Relaxed structures: Fm-3m YB12(110) on Fd-3m Ca2Ta2O7(110)

2 cells of YB12(110) on 1 of Ca2Ta2O7(110), with [001] along [1-10]; the film is strained by −1.7% and −1.7% in the plane and +0.4% along its normal. The learned potential PET-MAD placed the film on the substrate, for up to three pairs of terminations. DFT then relaxed up to 6 Å on each side of the interface, with the rest of the substrate held and the rest of the film rigid, and the same atoms of each slab alone.

The interface (96 B, 20 Ca, 70 O, 20 Ta and 8 Y atoms), relaxed in r2SCAN+rVV10:
214
Lattice="7.3624 0 0 0 10.412 0 0 0 43.2" pbc="T T F"
O 1.496 2.85 6.532
O 5.858 2.854 6.534
Ta 7.36 3.796 7.03
Ca 3.674 3.957 7.04
O 1.374 5.404 7.289
O 5.997 5.409 7.288
O 3.683 6.171 8.448
Ca 1.878 1.303 8.653
Ca 5.479 1.301 8.655
O 3.678 2.781 8.798
O 7.361 3.283 8.831
Ta 1.757 6.418 8.843
Ta 5.605 6.418 8.844
O 0.001 7.269 8.757
O 3.68 10.106 8.787
O 7.361 0.306 8.983
O 2.258 7.916 9.998
O 5.108 7.92 10
O 1.47 5.216 10.227
O 5.891 5.217 10.228
Ta 3.681 9.238 10.405
Ca 0 9.182 10.537
Ta 0 3.818 10.704
Ca 3.681 3.782 10.761
O 1.455 2.666 11.049
O 5.905 2.667 11.049
O 2.255 0.044 11.066
O 5.104 0.046 11.067
O 0 0.595 12.462
Ta 1.841 1.302 12.462
Ta 5.522 1.302 12.462
O 3.681 2.008 12.462
O 0 4.611 12.462
O 3.681 5.206 12.462
Ca 1.841 6.508 12.462
Ca 5.522 6.508 12.462
O 0 7.809 12.462
O 3.681 8.404 12.462
O 2.261 0 13.882
O 5.101 0 13.882
O 1.42 2.603 13.882
O 5.943 2.603 13.882
Ta 0 3.905 14.302
Ca 3.681 3.905 14.302
Ca 0 9.111 14.302
Ta 3.681 9.111 14.302
O 1.42 5.206 14.723
O 5.943 5.206 14.723
O 2.261 7.809 14.723
O 5.101 7.809 14.723
O 0 0 16.143
Ca 1.841 1.302 16.143
Ca 5.522 1.302 16.143
O 3.681 2.603 16.143
O 0 3.198 16.143
O 3.681 5.801 16.143
Ta 1.841 6.508 16.143
Ta 5.522 6.508 16.143
O 0 7.214 16.143
O 3.681 9.817 16.143
O 1.42 5.206 17.563
O 5.943 5.206 17.563
O 2.261 7.809 17.563
O 5.101 7.809 17.563
Ta 0 3.905 17.983
Ca 3.681 3.905 17.983
Ca 0 9.111 17.983
Ta 3.681 9.111 17.983
O 2.261 0 18.404
O 5.101 0 18.404
O 1.42 2.603 18.404
O 5.943 2.603 18.404
O 3.663 5.273 19.74
Ca 1.856 6.595 19.738
Ca 5.477 6.609 19.73
O 0.002 0.621 19.785
Ta 1.843 1.262 19.798
Ta 5.517 1.262 19.792
O 3.679 2.026 19.808
O 0.035 4.653 19.825
O 3.673 8.452 19.838
O 7.358 7.85 19.854
O 2.243 0.002 21.214
O 5.112 0.011 21.198
O 1.428 2.624 21.239
O 5.948 2.63 21.207
Ca 3.651 3.836 21.432
Ta 0.012 3.822 21.625
Ca 0.005 9.158 21.776
O 5.796 5.244 21.894
Ta 3.672 9.256 21.9
O 1.535 5.241 22.079
O 5.108 7.909 22.274
O 2.279 7.91 22.395
O 0 0.336 23.208
Ca 5.497 1.4 23.303
O 3.681 2.814 23.334
Ta 5.582 6.384 23.306
Ca 1.907 1.293 23.508
O 7.246 3.613 23.478
Ta 1.778 6.41 23.484
O 7.346 7.17 23.524
O 3.736 10.141 23.485
O 3.71 6.125 23.846
O 5.953 5.449 25.016
Ca 3.694 3.916 25.17
O 1.472 5.421 25.165
O 1.477 2.711 25.254
O 5.723 2.562 25.377
Ta 7.194 3.783 25.506
B 1.569 4.978 26.598
B 1.637 3.128 26.662
B 1.639 8.48 26.885
B 1.607 10.059 26.902
Y 5.598 6.612 26.969
Y 5.36 1.264 27.074
B 2.746 0.597 27.833
B 0.412 2.34 27.814
B 2.82 2.349 27.785
B 0.523 0.594 27.856
B 0.64 5.715 27.935
B 2.593 5.686 27.863
B 0.639 7.497 27.935
B 2.642 7.482 27.877
B 5.352 4.308 27.975
B 5.331 9.091 27.991
B 4.099 3.127 28.657
B 6.54 3.125 28.696
B 3.909 4.88 28.701
B 3.932 8.348 28.695
B 4 10.088 28.719
B 6.634 10.093 28.733
B 6.742 4.874 28.808
B 6.713 8.367 28.751
B 1.639 1.538 28.866
B 1.662 6.607 28.989
B 5.318 5.726 29.381
B 5.317 7.486 29.386
B 5.315 0.52 29.592
B 5.311 2.222 29.563
Y 1.647 4 29.731
Y 1.642 9.238 29.665
B 4.13 3.124 30.534
B 6.494 3.122 30.546
B 4.103 4.919 30.539
B 4.062 10.082 30.546
B 1.636 1.468 30.558
B 6.52 4.928 30.575
B 1.645 6.663 30.644
B 4.176 8.28 30.558
B 6.457 8.283 30.574
B 6.569 10.086 30.55
B 0.403 0.512 31.431
B 2.867 0.511 31.427
B 0.341 2.298 31.43
B 2.933 2.296 31.432
B 5.311 4.057 31.481
B 0.371 5.729 31.464
B 2.905 5.723 31.454
B 0.319 7.49 31.453
B 2.961 7.488 31.458
B 5.315 9.255 31.478
B 1.635 4.823 32.349
B 1.635 10.029 32.349
Y 5.316 1.379 32.351
B 1.638 3.143 32.351
Y 5.316 6.585 32.351
B 1.638 8.349 32.351
B 0.412 0.504 33.243
B 2.86 0.504 33.239
B 0.326 2.264 33.203
B 2.946 2.265 33.205
B 5.316 4.05 33.239
B 0.412 5.71 33.243
B 2.86 5.71 33.239
B 0.326 7.47 33.203
B 2.946 7.471 33.205
B 5.316 9.256 33.239
B 1.635 1.51 34.035
B 1.635 6.716 34.035
B 4.133 3.077 34.119
B 6.502 3.077 34.116
B 4.021 4.839 34.129
B 6.616 4.837 34.132
B 4.133 8.283 34.119
B 6.502 8.283 34.116
B 4.021 10.045 34.129
B 6.616 10.043 34.132
Y 1.636 3.984 34.926
Y 1.636 9.19 34.926
B 5.318 2.118 35.029
B 5.318 7.324 35.029
B 5.317 0.428 35.185
B 5.317 5.634 35.185
B 1.635 1.611 35.756
B 1.635 6.817 35.756
B 3.859 4.864 35.945
B 3.859 10.07 35.945
B 6.778 4.871 35.955
B 6.778 10.077 35.955
B 4.3 3.059 36.069
B 6.332 3.06 36.069
B 4.3 8.265 36.069
B 6.332 8.266 36.069
B 0.111 1.949 36.502
B 3.153 1.955 36.512
B 5.319 4.412 36.534
B 0.111 7.155 36.502
B 3.153 7.161 36.512
B 5.319 9.618 36.534
B 0.783 0.453 36.698
B 2.495 0.454 36.699
B 0.783 5.659 36.698
B 2.495 5.66 36.699

The strained slab of Fm-3m YB12(110) alone (96 B and 8 Y atoms), relaxed in r2SCAN+rVV10:
104
Lattice="7.3624 0 0 0 10.412 0 0 0 23.04" pbc="T T F"
Y 5.3 1.309 6.612
Y 5.3 6.533 6.616
B 1.598 9.761 6.74
B 1.624 2.947 6.818
B 1.596 4.547 6.756
B 1.625 8.159 6.787
B 0.248 2.148 7.389
B 2.988 2.138 7.382
B 2.977 7.348 7.385
B 0.259 7.359 7.392
B 0.613 0.481 7.542
B 5.297 4.27 7.52
B 0.612 5.688 7.544
B 5.297 9.457 7.518
B 2.617 0.474 7.553
B 2.617 5.681 7.556
B 4.241 3.028 8.213
B 6.354 3.032 8.214
B 4.223 8.235 8.221
B 6.373 8.238 8.223
B 1.617 1.63 8.394
B 3.901 4.779 8.39
B 6.692 4.782 8.387
B 1.617 6.819 8.41
B 3.904 9.987 8.387
B 6.69 9.99 8.384
B 5.297 0.422 9.122
B 5.297 5.628 9.113
B 5.298 2.113 9.226
B 5.298 7.319 9.219
Y 1.616 3.978 9.362
Y 1.616 9.172 9.353
B 1.616 1.493 10.119
B 4.108 3.08 10.11
B 6.487 3.08 10.113
B 1.616 6.691 10.127
B 4.112 8.283 10.113
B 6.483 8.283 10.116
B 4.023 4.854 10.158
B 6.572 4.856 10.155
B 4.019 10.058 10.155
B 6.576 10.06 10.153
B 0.412 0.51 11.012
B 2.819 0.508 11.012
B 0.325 2.283 11.02
B 2.909 2.282 11.02
B 0.405 5.717 11.018
B 2.826 5.715 11.017
B 0.324 7.489 11.022
B 2.91 7.487 11.022
B 5.298 4.047 11.065
B 5.298 9.257 11.064
Y 5.297 1.366 11.939
B 1.619 3.13 11.939
B 1.615 4.81 11.937
Y 5.297 6.572 11.939
B 1.619 8.336 11.939
B 1.615 10.016 11.937
B 0.393 0.49 12.831
B 2.84 0.491 12.826
B 0.307 2.251 12.791
B 2.926 2.252 12.793
B 5.297 4.037 12.827
B 0.393 5.696 12.831
B 2.84 5.697 12.826
B 0.307 7.457 12.791
B 2.926 7.458 12.793
B 5.297 9.243 12.827
B 1.616 1.496 13.623
B 1.616 6.702 13.623
B 4.113 3.063 13.706
B 6.482 3.063 13.704
B 4.001 4.826 13.716
B 6.596 4.824 13.72
B 4.113 8.269 13.706
B 6.482 8.269 13.704
B 4.001 10.032 13.716
B 6.596 10.03 13.72
Y 1.617 3.971 14.514
Y 1.617 9.177 14.514
B 5.299 2.105 14.617
B 5.299 7.311 14.617
B 5.298 0.415 14.773
B 5.298 5.621 14.773
B 1.616 1.598 15.343
B 1.616 6.803 15.343
B 3.84 4.851 15.533
B 6.758 4.858 15.543
B 3.84 10.057 15.533
B 6.758 10.064 15.543
B 4.28 3.046 15.656
B 6.313 3.047 15.656
B 4.28 8.252 15.656
B 6.313 8.252 15.656
B 0.091 1.936 16.09
B 3.134 1.942 16.099
B 5.299 4.399 16.122
B 0.091 7.142 16.09
B 3.134 7.148 16.099
B 5.299 9.604 16.122
B 0.764 0.44 16.286
B 2.475 0.44 16.286
B 0.764 5.646 16.286
B 2.475 5.646 16.286

The interface (96 B, 20 Ca, 70 O, 20 Ta and 8 Y atoms), relaxed in r2SCAN+rVV10:
214
Lattice="7.3624 0 0 0 10.412 0 0 0 44.8" pbc="T T F"
O 1.496 2.85 7.144
O 5.858 2.854 7.146
Ta 7.36 3.796 7.642
Ca 3.674 3.957 7.652
O 1.374 5.404 7.901
O 5.997 5.409 7.9
O 3.683 6.171 9.06
Ca 1.878 1.303 9.265
Ca 5.479 1.301 9.267
O 3.678 2.781 9.41
O 7.361 3.283 9.443
O 0.001 7.269 9.369
O 3.68 10.106 9.4
Ta 1.757 6.418 9.455
Ta 5.605 6.418 9.456
O 7.361 0.306 9.595
O 2.258 7.916 10.611
O 5.108 7.92 10.612
O 1.47 5.216 10.84
O 5.891 5.217 10.841
Ta 3.681 9.238 11.018
Ca 0 9.182 11.15
Ta 0 3.818 11.316
Ca 3.681 3.782 11.373
O 2.255 0.044 11.678
O 5.104 0.046 11.68
O 1.455 2.666 11.662
O 5.905 2.667 11.661
O 0 0.595 13.074
Ta 1.841 1.302 13.074
Ta 5.522 1.302 13.074
O 3.681 2.008 13.074
O 0 4.611 13.074
O 3.681 5.206 13.074
Ca 1.841 6.508 13.074
Ca 5.522 6.508 13.074
O 0 7.809 13.074
O 3.681 8.404 13.074
O 2.261 0 14.494
O 5.101 0 14.494
O 1.42 2.603 14.494
O 5.943 2.603 14.494
Ta 0 3.905 14.915
Ca 3.681 3.905 14.915
Ca 0 9.111 14.915
Ta 3.681 9.111 14.915
O 1.42 5.206 15.335
O 5.943 5.206 15.335
O 2.261 7.809 15.335
O 5.101 7.809 15.335
O 0 0 16.755
Ca 1.841 1.302 16.755
Ca 5.522 1.302 16.755
O 3.681 2.603 16.755
O 0 3.198 16.755
O 3.681 5.801 16.755
Ta 1.841 6.508 16.755
Ta 5.522 6.508 16.755
O 0 7.214 16.755
O 3.681 9.817 16.755
O 1.42 5.206 18.175
O 5.943 5.206 18.175
O 2.261 7.809 18.175
O 5.101 7.809 18.175
Ta 0 3.905 18.596
Ca 3.681 3.905 18.596
Ca 0 9.111 18.596
Ta 3.681 9.111 18.596
O 2.261 0 19.016
O 5.101 0 19.016
O 1.42 2.603 19.016
O 5.943 2.603 19.016
O 7.359 0.622 20.413
Ta 1.845 1.257 20.412
Ta 5.51 1.263 20.403
O 3.676 2.029 20.405
O 3.684 5.25 20.4
Ca 1.891 6.627 20.375
Ca 5.485 6.621 20.394
O 3.688 8.457 20.436
O 7.358 4.621 20.452
O 0.006 7.848 20.456
O 2.258 0.026 21.828
O 5.108 0.039 21.827
O 1.425 2.634 21.843
O 5.904 2.651 21.827
Ca 3.671 3.775 22.054
Ta 7.343 3.792 22.231
Ca 7.357 9.205 22.344
Ta 3.701 9.257 22.5
O 1.501 5.226 22.64
O 5.9 5.28 22.643
O 2.263 7.896 22.806
O 5.147 7.939 22.834
O 7.356 0.315 23.865
O 3.669 2.738 24.007
Ta 1.786 6.446 23.972
Ta 5.626 6.468 24.026
O 7.312 3.372 24.124
O 3.677 10.079 24.121
Ca 1.876 1.266 24.219
O 0.043 7.251 24.199
Ca 5.499 1.291 24.277
O 3.697 6.214 24.392
O 1.479 5.235 25.497
O 5.964 5.266 25.463
Ca 3.729 4.127 25.59
Ta 0.086 3.932 26.012
O 5.898 2.691 26.335
O 1.442 2.531 26.422
B 1.44 2.034 27.785
B 6.024 3.075 27.773
B 4.27 8.424 27.765
B 5.996 8.423 27.768
B 3.651 9.935 27.929
B 6.607 9.94 27.927
B 6.569 4.766 27.994
B 4.097 3.229 28.131
B 3.713 4.8 28.136
B 1.454 7.135 28.107
B 0.443 0.59 28.399
B 2.439 0.577 28.404
B 0.334 5.843 28.563
B 2.572 5.875 28.556
B 7.337 7.642 28.562
B 2.92 7.679 28.569
B 0.002 2.331 28.719
B 2.847 2.3 28.754
B 5.171 4.33 28.795
B 5.131 9.577 28.756
B 1.428 3.191 29.309
B 1.446 8.425 29.329
B 1.454 4.881 29.454
B 1.437 10.099 29.465
Y 5.146 6.746 29.565
Y 5.127 1.473 29.66
B 0.266 0.642 30.389
B 2.631 0.652 30.368
B 0.196 2.404 30.438
B 0.293 5.818 30.443
B 2.627 5.817 30.435
B 0.167 7.59 30.406
B 2.748 7.591 30.4
B 2.675 2.407 30.472
B 5.162 4.199 30.511
B 5.135 9.451 30.472
B 1.441 1.573 31.35
B 3.889 3.26 31.334
B 6.386 3.256 31.338
B 3.846 5.023 31.323
B 6.446 5.027 31.341
B 1.461 6.824 31.312
B 3.925 8.464 31.298
B 6.347 8.464 31.297
B 3.826 10.233 31.316
B 6.439 10.231 31.325
B 5.134 0.671 32.206
B 5.133 2.374 32.234
Y 1.456 4.127 32.237
B 5.137 5.885 32.219
B 5.135 7.578 32.237
Y 1.451 9.343 32.214
B 1.455 1.545 33.08
B 3.861 3.264 33.101
B 6.41 3.265 33.098
B 3.855 5.026 33.098
B 6.416 5.026 33.101
B 1.455 6.751 33.08
B 3.861 8.47 33.101
B 6.41 8.471 33.098
B 3.855 10.232 33.098
B 6.416 10.232 33.101
B 5.135 4.153 33.937
B 5.135 9.359 33.937
B 0.244 0.644 33.991
B 2.666 0.644 33.989
B 0.234 2.434 33.987
B 2.676 2.432 33.989
B 2.666 5.85 33.989
B 0.244 5.85 33.991
B 0.234 7.64 33.987
B 2.676 7.638 33.989
Y 5.137 1.544 34.83
Y 5.137 6.75 34.83
B 1.454 3.269 35
B 1.456 4.999 34.992
B 1.454 8.475 35
B 1.456 10.205 34.992
B 5.136 4.162 35.596
B 5.136 9.368 35.596
B 0.128 0.66 35.824
B 2.782 0.661 35.822
B 0.1 2.429 35.818
B 2.811 2.43 35.819
B 0.128 5.866 35.824
B 2.782 5.867 35.822
B 0.1 7.635 35.818
B 2.811 7.636 35.819
B 1.454 1.6 36.527
B 1.454 6.806 36.527
B 4.088 3.274 36.676
B 6.186 3.275 36.673
B 4.062 5.032 36.685
B 6.213 5.031 36.69
B 4.088 8.48 36.676
B 6.186 8.481 36.673
B 4.062 10.238 36.685
B 6.213 10.237 36.69
Y 1.451 4.148 37.377
Y 1.451 9.354 37.377
B 5.136 0.749 37.658
B 5.138 2.335 37.654
B 5.136 5.955 37.658
B 5.138 7.541 37.654

The strained slab of Fm-3m YB12(110) alone (96 B and 8 Y atoms), relaxed in r2SCAN+rVV10:
104
Lattice="7.3624 0 0 0 10.412 0 0 0 23.04" pbc="T T F"
B 4.258 5.12 6.582
B 5.984 5.12 6.582
B 4.258 10.326 6.582
B 5.984 10.326 6.582
B 3.69 3.595 6.741
B 6.552 3.595 6.742
B 3.69 8.801 6.741
B 6.552 8.801 6.742
B 1.439 1.229 6.871
B 1.439 6.435 6.871
B 2.917 0.709 7.344
B 7.324 0.71 7.345
B 0.321 2.521 7.265
B 2.558 2.52 7.266
B 2.917 5.915 7.344
B 7.324 5.916 7.345
B 0.321 7.726 7.265
B 2.558 7.726 7.266
B 5.12 3.979 7.582
B 5.12 9.185 7.582
B 1.439 5.131 8.052
B 1.439 10.337 8.052
B 1.439 3.455 8.189
B 1.439 8.661 8.189
Y 5.12 1.611 8.327
Y 5.12 6.817 8.327
B 0.145 0.754 9.16
B 2.733 0.755 9.159
B 0.306 2.532 9.195
B 2.572 2.533 9.196
B 0.145 5.96 9.16
B 2.733 5.961 9.159
B 0.306 7.738 9.195
B 2.572 7.739 9.196
B 5.12 4.045 9.282
B 5.12 9.251 9.282
B 1.439 1.501 10.072
B 3.782 3.328 10.115
B 6.458 3.327 10.114
B 3.917 5.094 10.062
B 6.324 5.093 10.063
B 1.439 6.707 10.072
B 3.782 8.534 10.115
B 6.458 8.533 10.114
B 3.917 10.3 10.062
B 6.324 10.299 10.063
B 5.12 2.477 10.939
B 5.12 7.683 10.939
B 5.121 0.773 10.994
Y 1.439 4.207 10.979
B 5.121 5.979 10.994
Y 1.439 9.413 10.979
B 1.44 1.59 11.844
B 1.44 6.796 11.844
B 3.846 3.31 11.865
B 6.394 3.31 11.862
B 3.84 5.071 11.862
B 6.401 5.072 11.864
B 3.846 8.516 11.865
B 6.394 8.516 11.862
B 3.84 10.277 11.862
B 6.401 10.278 11.864
B 5.119 4.199 12.7
B 5.119 9.405 12.7
B 0.229 0.69 12.754
B 2.651 0.689 12.753
B 0.219 2.479 12.75
B 2.661 2.478 12.753
B 0.229 5.896 12.754
B 2.651 5.895 12.753
B 0.219 7.685 12.75
B 2.661 7.684 12.753
Y 5.122 1.589 13.594
Y 5.122 6.795 13.594
B 1.439 3.315 13.764
B 1.441 5.045 13.755
B 1.439 8.521 13.764
B 1.441 10.251 13.755
B 5.121 4.207 14.36
B 5.121 9.414 14.36
B 0.112 0.706 14.588
B 2.767 0.706 14.586
B 0.085 2.475 14.582
B 2.796 2.475 14.583
B 0.112 5.912 14.588
B 2.767 5.912 14.586
B 0.085 7.681 14.582
B 2.796 7.681 14.583
B 1.439 1.645 15.291
B 1.439 6.851 15.291
B 4.073 3.319 15.439
B 6.171 3.32 15.437
B 4.047 5.077 15.449
B 4.073 8.525 15.439
B 6.171 8.526 15.437
B 4.047 10.283 15.449
B 6.198 5.076 15.453
B 6.198 10.282 15.453
Y 1.436 4.194 16.14
Y 1.436 9.4 16.14
B 5.121 0.794 16.422
B 5.122 2.381 16.418
B 5.121 6 16.422
B 5.122 7.587 16.418

The interface (96 B, 20 Ca, 70 O, 20 Ta and 8 Y atoms), relaxed in r2SCAN+rVV10:
214
Lattice="7.3624 0 0 0 10.412 0 0 0 44.8" pbc="T T F"
O 1.496 2.85 6.84
O 5.858 2.854 6.842
Ta 7.36 3.796 7.338
Ca 3.674 3.957 7.348
O 1.374 5.404 7.597
O 5.997 5.409 7.596
O 3.683 6.171 8.756
Ca 1.878 1.303 8.961
Ca 5.479 1.301 8.963
O 3.678 2.781 9.106
O 7.361 3.283 9.139
O 0.001 7.269 9.065
O 3.68 10.106 9.095
Ta 1.757 6.418 9.151
Ta 5.605 6.418 9.152
O 7.361 0.306 9.291
O 2.258 7.916 10.307
O 5.108 7.92 10.308
O 1.47 5.216 10.536
O 5.891 5.217 10.537
Ta 3.681 9.238 10.714
Ca 0 9.182 10.846
Ta 0 3.818 11.012
Ca 3.681 3.782 11.069
O 2.255 0.044 11.374
O 5.104 0.046 11.376
O 1.455 2.666 11.358
O 5.905 2.667 11.357
O 0 0.595 12.77
Ta 1.841 1.302 12.77
Ta 5.522 1.302 12.77
O 3.681 2.008 12.77
O 0 4.611 12.77
O 3.681 5.206 12.77
Ca 1.841 6.508 12.77
Ca 5.522 6.508 12.77
O 0 7.809 12.77
O 3.681 8.404 12.77
O 2.261 0 14.19
O 5.101 0 14.19
O 1.42 2.603 14.19
O 5.943 2.603 14.19
Ta 0 3.905 14.61
Ca 3.681 3.905 14.61
Ca 0 9.111 14.61
Ta 3.681 9.111 14.61
O 1.42 5.206 15.031
O 5.943 5.206 15.031
O 2.261 7.809 15.031
O 5.101 7.809 15.031
O 0 0 16.451
Ca 1.841 1.302 16.451
Ca 5.522 1.302 16.451
O 3.681 2.603 16.451
O 0 3.198 16.451
O 3.681 5.801 16.451
Ta 1.841 6.508 16.451
Ta 5.522 6.508 16.451
O 0 7.214 16.451
O 3.681 9.817 16.451
O 1.42 5.206 17.871
O 5.943 5.206 17.871
O 2.261 7.809 17.871
O 5.101 7.809 17.871
Ta 0 3.905 18.292
Ca 3.681 3.905 18.292
Ca 0 9.111 18.292
Ta 3.681 9.111 18.292
O 2.261 0 18.712
O 5.101 0 18.712
O 1.42 2.603 18.712
O 5.943 2.603 18.712
O 7.358 0.626 20.106
Ta 1.845 1.266 20.101
Ta 5.513 1.269 20.099
O 3.679 2.024 20.108
O 7.345 4.652 20.127
O 3.69 5.252 20.094
Ca 1.885 6.615 20.065
Ca 5.499 6.598 20.052
O 3.69 8.459 20.141
O 0.002 7.852 20.163
O 2.239 0.021 21.523
O 5.112 0.028 21.524
O 1.436 2.646 21.503
O 5.898 2.648 21.534
Ca 3.666 3.809 21.799
Ta 7.357 3.794 21.916
Ca 7.36 9.213 22.059
Ta 3.678 9.294 22.201
O 1.51 5.253 22.294
O 5.886 5.253 22.387
O 2.278 7.915 22.554
O 5.123 7.936 22.615
O 7.319 0.335 23.552
Ta 1.804 6.432 23.661
Ta 5.597 6.477 23.719
O 3.588 2.818 23.752
O 0.063 3.403 23.751
O 3.652 10.123 23.815
Ca 1.819 1.345 23.913
Ca 5.448 1.358 23.878
O 0.039 7.212 23.882
O 3.704 6.124 24.08
O 1.494 5.343 25.263
O 5.955 5.495 25.436
Ca 3.544 4.012 25.556
O 5.803 2.864 25.68
Ta 0.182 3.973 25.707
O 1.399 2.575 26.03
B 5.863 5.356 26.887
B 5.742 3.111 27.052
B 5.544 9.226 27.098
B 3.898 9.498 27.186
B 4.415 7.93 27.432
B 4.877 0.381 27.736
B 4.661 6.274 27.671
B 6.845 4.255 27.768
B 6.643 9.965 27.858
B 4.869 2.126 28.038
Y 0.532 1.869 28.075
B 3.535 3.452 28.325
B 3.396 5.178 28.341
B 3.131 8.594 28.316
B 3.233 10.391 28.366
Y 7.098 7.084 28.486
B 2.22 6.039 29.306
B 4.631 7.749 29.287
B 4.6 6.039 29.43
B 2.127 7.801 29.397
B 2.415 0.852 29.522
B 4.465 0.852 29.46
B 2.482 2.688 29.481
B 7.061 4.149 29.476
B 7.095 9.917 29.49
B 4.453 2.651 29.626
B 0.972 5.261 30.225
B 5.853 8.65 30.195
B 0.936 8.68 30.247
B 1.127 0.019 30.348
B 1.13 3.516 30.264
B 5.856 5.277 30.273
B 5.692 3.567 30.42
B 3.397 6.976 30.354
B 5.663 10.372 30.374
B 3.428 1.728 30.555
B 7.076 0.893 30.843
B 7.089 2.632 30.84
B 7.096 6.131 31.128
B 7.068 7.805 31.114
Y 3.4 4.424 31.184
Y 3.383 9.494 31.192
B 0.869 0.103 32.104
B 5.922 0.092 32.117
B 5.952 3.425 32.143
B 0.901 3.456 32.059
B 5.868 5.209 32.059
B 0.93 5.254 32.078
B 3.406 6.967 32.075
B 0.913 8.706 32.066
B 5.866 8.707 32.056
B 3.406 1.748 32.178
B 2.149 2.647 32.945
B 2.149 7.853 32.945
B 2.128 0.91 32.992
B 4.674 0.894 32.971
B 4.683 2.631 32.996
B 7.08 4.367 33.028
B 2.128 6.116 32.992
B 4.674 6.1 32.971
B 4.683 7.837 32.996
B 7.08 9.573 33.028
B 3.406 0.008 33.771
B 3.405 3.536 33.76
B 3.406 5.214 33.771
B 3.405 8.742 33.76
Y 7.082 1.765 33.855
Y 7.082 6.971 33.855
B 2.24 2.63 34.714
B 2.24 7.836 34.714
B 2.249 0.848 34.781
B 4.582 0.9 34.757
B 4.552 2.703 34.796
B 7.101 4.346 34.764
B 2.249 6.054 34.781
B 4.582 6.106 34.757
B 4.552 7.909 34.796
B 7.101 9.552 34.764
B 1.05 3.479 35.53
B 1.05 8.685 35.53
B 5.775 0.045 35.617
B 5.775 5.251 35.617
B 3.42 1.77 35.714
B 5.731 3.58 35.658
B 1.053 5.176 35.657
B 3.42 6.976 35.714
B 5.731 8.786 35.658
B 1.053 10.382 35.657
B 7.018 0.963 36.341
B 7.038 2.722 36.291
B 7.018 6.169 36.341
B 7.038 7.928 36.291
Y 3.392 4.418 36.538
Y 3.392 9.624 36.538
B 0.833 3.744 37.271
B 0.833 8.95 37.271
B 3.152 1.79 37.382
B 3.152 6.996 37.382
B 0.653 0.151 37.477
B 0.653 5.357 37.477
B 1.966 2.736 37.846
B 1.966 7.943 37.846
B 1.837 1.112 37.984
B 1.837 6.318 37.984

The strained slab of Fm-3m YB12(110) alone (96 B and 8 Y atoms), relaxed in r2SCAN+rVV10:
104
Lattice="7.3624 0 0 0 10.412 0 0 0 24" pbc="T T F"
B 5.453 9.678 6.442
B 5.692 5.328 6.734
B 3.856 9.665 6.702
B 4.555 0.692 7.012
B 4.538 8.199 7.012
B 5.108 3.789 7.091
B 4.737 6.595 7.094
B 4.645 2.263 7.323
B 6.765 4.308 7.257
B 6.702 9.581 7.332
B 4.059 5.11 7.477
B 3.511 3.543 7.747
B 3.226 0.111 7.974
Y 7.171 1.793 8.019
B 3.244 8.791 7.988
Y 7.114 7.014 8.072
B 2.174 1.009 8.921
B 4.638 1.029 8.857
B 2.352 2.758 8.876
B 7.088 4.292 8.922
B 4.641 6.158 8.91
B 2.158 7.925 8.878
B 4.603 7.888 8.87
B 7.142 9.612 8.89
B 4.512 2.736 9.07
B 2.029 6.346 9.183
B 5.846 0.134 9.72
B 0.983 0.149 9.784
B 1.092 3.548 9.764
B 0.937 5.277 9.785
B 5.868 5.323 9.788
B 0.995 8.77 9.816
B 5.808 8.773 9.768
B 3.388 1.78 9.938
B 5.766 3.586 9.878
B 3.43 6.97 9.878
B 7.077 1.024 10.606
B 7.109 2.694 10.567
B 7.074 7.887 10.642
Y 3.388 9.638 10.623
Y 3.402 4.454 10.672
B 7.084 6.218 10.655
B 0.902 0.131 11.594
B 5.886 0.12 11.568
B 3.413 1.8 11.61
B 0.95 3.547 11.568
B 5.908 3.516 11.632
B 0.922 5.324 11.613
B 5.878 5.295 11.591
B 3.421 7.018 11.59
B 5.866 8.745 11.596
B 0.94 8.758 11.584
B 2.155 2.698 12.438
B 2.155 7.904 12.438
B 4.68 0.945 12.465
B 2.134 0.962 12.485
B 4.688 2.683 12.49
B 7.086 4.419 12.522
B 2.134 6.168 12.485
B 4.68 6.151 12.465
B 4.688 7.889 12.49
B 7.086 9.625 12.522
B 3.412 0.059 13.264
Y 7.088 1.816 13.348
B 3.41 3.588 13.254
B 3.412 5.265 13.264
Y 7.088 7.022 13.348
B 3.41 8.794 13.254
B 2.246 2.682 14.207
B 2.246 7.888 14.207
B 2.255 0.899 14.274
B 4.588 0.951 14.251
B 4.558 2.754 14.29
B 7.107 4.398 14.258
B 2.255 6.105 14.274
B 4.588 6.157 14.251
B 4.558 7.96 14.29
B 7.107 9.604 14.258
B 1.055 3.53 15.024
B 1.055 8.736 15.024
B 5.781 0.097 15.11
B 5.781 5.303 15.11
B 1.058 0.022 15.151
B 3.425 1.821 15.207
B 5.737 3.632 15.152
B 1.058 5.228 15.151
B 3.425 7.027 15.207
B 5.737 8.838 15.152
B 7.023 1.015 15.835
B 7.044 2.773 15.785
B 7.023 6.221 15.835
B 7.044 7.979 15.785
Y 3.398 4.47 16.031
Y 3.398 9.675 16.031
B 0.839 3.795 16.765
B 0.839 9.001 16.765
B 3.157 1.842 16.876
B 3.157 7.048 16.876
B 0.658 0.202 16.971
B 0.658 5.408 16.971
B 1.972 2.788 17.339
B 1.972 7.994 17.339
B 1.843 1.164 17.477
B 1.843 6.37 17.477
